Relaxed surfaces of PdO2 (Pbcn)

Miller indices refer to the conventional cell with roughly a = 4.4 Å, b = 11.5 Å, c = 5.2 Å. A slab's termination, or an adsorbate's site, needn't be the most stable one. Unless it was free, the lattice is the bulk crystal's, which may come from another functional.

A (110) slab (48 O and 24 Pd atoms), relaxed in r2SCAN+rVV10:
72
Lattice="5.1981 0 0 0 12.4019 0 0 0 25.8378" pbc="T T F"
O 4.868 4.568 7.234
O 2.929 10.769 7.234
O 2.182 5.814 7.721
O 0.417 12.015 7.721
O 3.031 1.114 8.229
Pd 1.26 4.077 8.205
O 4.766 7.315 8.229
Pd 1.339 10.278 8.205
O 0.335 2.362 8.546
O 2.264 8.563 8.546
Pd 3.916 5.506 8.647
Pd 3.881 11.707 8.647
Pd 1.287 0.756 9.161
O 2.996 3.853 9.212
Pd 1.312 6.957 9.161
O 4.801 10.054 9.212
O 0.466 5.188 9.594
O 2.133 11.389 9.594
Pd 3.908 2.168 9.698
Pd 3.889 8.369 9.698
O 4.775 0.409 10.102
O 3.022 6.61 10.102
O 2.25 1.599 10.673
O 0.349 7.799 10.673
O 4.864 3.166 11.146
O 2.933 9.367 11.146
O 2.16 4.354 11.729
O 0.44 10.555 11.729
Pd 1.304 2.577 12.132
Pd 1.296 8.777 12.132
O 4.76 5.791 12.251
O 3.037 11.992 12.251
O 0.356 0.878 12.591
O 2.243 7.079 12.591
Pd 3.901 4.021 12.654
Pd 3.896 10.222 12.654
O 2.955 2.386 13.247
Pd 1.297 5.443 13.183
O 4.842 8.587 13.247
Pd 1.302 11.644 13.183
O 0.438 3.674 13.587
O 2.161 9.875 13.587
Pd 3.903 0.687 13.705
Pd 3.895 6.888 13.705
O 3.039 5.111 14.109
O 4.759 11.311 14.109
O 2.265 0.098 14.692
O 0.334 6.299 14.692
O 4.849 1.665 15.165
O 2.948 7.866 15.165
O 2.176 2.854 15.736
O 0.423 9.055 15.736
Pd 1.309 1.096 16.14
Pd 1.29 7.296 16.14
O 4.732 4.276 16.244
O 3.065 10.477 16.244
O 2.202 5.612 16.626
O 0.397 11.812 16.626
Pd 3.886 2.507 16.677
Pd 3.911 8.708 16.677
Pd 1.282 3.958 17.191
Pd 1.317 10.159 17.191
O 2.934 0.902 17.292
O 4.863 7.103 17.292
O 0.432 2.149 17.609
Pd 3.938 5.388 17.633
O 2.167 8.35 17.609
Pd 3.859 11.589 17.633
O 3.016 3.651 18.116
O 4.781 9.852 18.116
O 0.33 4.896 18.604
O 2.269 11.097 18.604

A (100) slab (48 O and 24 Pd atoms), relaxed in r2SCAN+rVV10:
72
Lattice="5.1981 0 0 0 11.6444 0 0 0 27.1943" pbc="T T F"
O 3.03 0.799 7.3
O 0.347 2.121 7.261
O 2.946 9.524 7.261
O 0.431 10.845 7.3
Pd 1.289 0.778 8.274
Pd 3.954 2.268 8.34
Pd 1.355 9.376 8.34
Pd 3.889 10.866 8.274
O 4.755 0.756 9.275
O 4.877 3.76 9.257
O 2.278 7.884 9.257
O 2.156 10.889 9.275
O 2.213 2.152 9.359
O 2.175 5.04 9.386
O 4.774 6.604 9.386
O 4.812 9.492 9.359
Pd 1.298 3.544 10.406
Pd 3.91 5.066 10.39
Pd 1.311 6.579 10.39
Pd 3.897 8.1 10.406
O 0.34 2.104 11.412
O 0.439 5.081 11.388
O 3.038 6.563 11.388
O 2.939 9.54 11.412
O 3.03 0.768 11.534
O 2.955 3.746 11.519
O 0.356 7.898 11.519
O 0.431 10.877 11.534
Pd 1.289 0.761 12.521
Pd 3.893 2.303 12.529
Pd 1.294 9.342 12.529
Pd 3.888 10.884 12.521
O 4.747 0.764 13.506
O 4.841 3.735 13.548
O 2.242 7.909 13.548
O 2.148 10.881 13.506
O 2.242 2.087 13.647
O 4.841 9.558 13.647
O 2.148 5.059 13.689
O 4.747 6.586 13.689
Pd 1.294 3.52 14.665
Pd 3.888 5.062 14.673
Pd 1.289 6.583 14.673
Pd 3.893 8.125 14.665
O 0.356 2.076 15.675
O 0.431 5.054 15.661
O 3.03 6.59 15.661
O 2.955 9.569 15.675
O 3.038 0.741 15.807
O 2.939 3.718 15.782
O 0.34 7.927 15.782
O 0.439 10.904 15.807
Pd 1.311 0.756 16.805
Pd 3.897 2.278 16.789
Pd 1.298 9.367 16.789
Pd 3.91 10.888 16.805
O 4.774 0.782 17.809
O 4.812 3.67 17.836
O 2.213 7.974 17.836
O 2.175 10.863 17.809
O 2.278 2.062 17.938
O 2.156 5.067 17.919
O 4.755 6.578 17.919
O 4.877 9.583 17.938
Pd 1.355 3.554 18.854
Pd 3.889 5.044 18.92
Pd 1.289 6.6 18.92
Pd 3.954 8.09 18.854
O 2.946 3.701 19.934
O 0.431 5.023 19.894
O 3.03 6.621 19.894
O 0.347 7.943 19.934
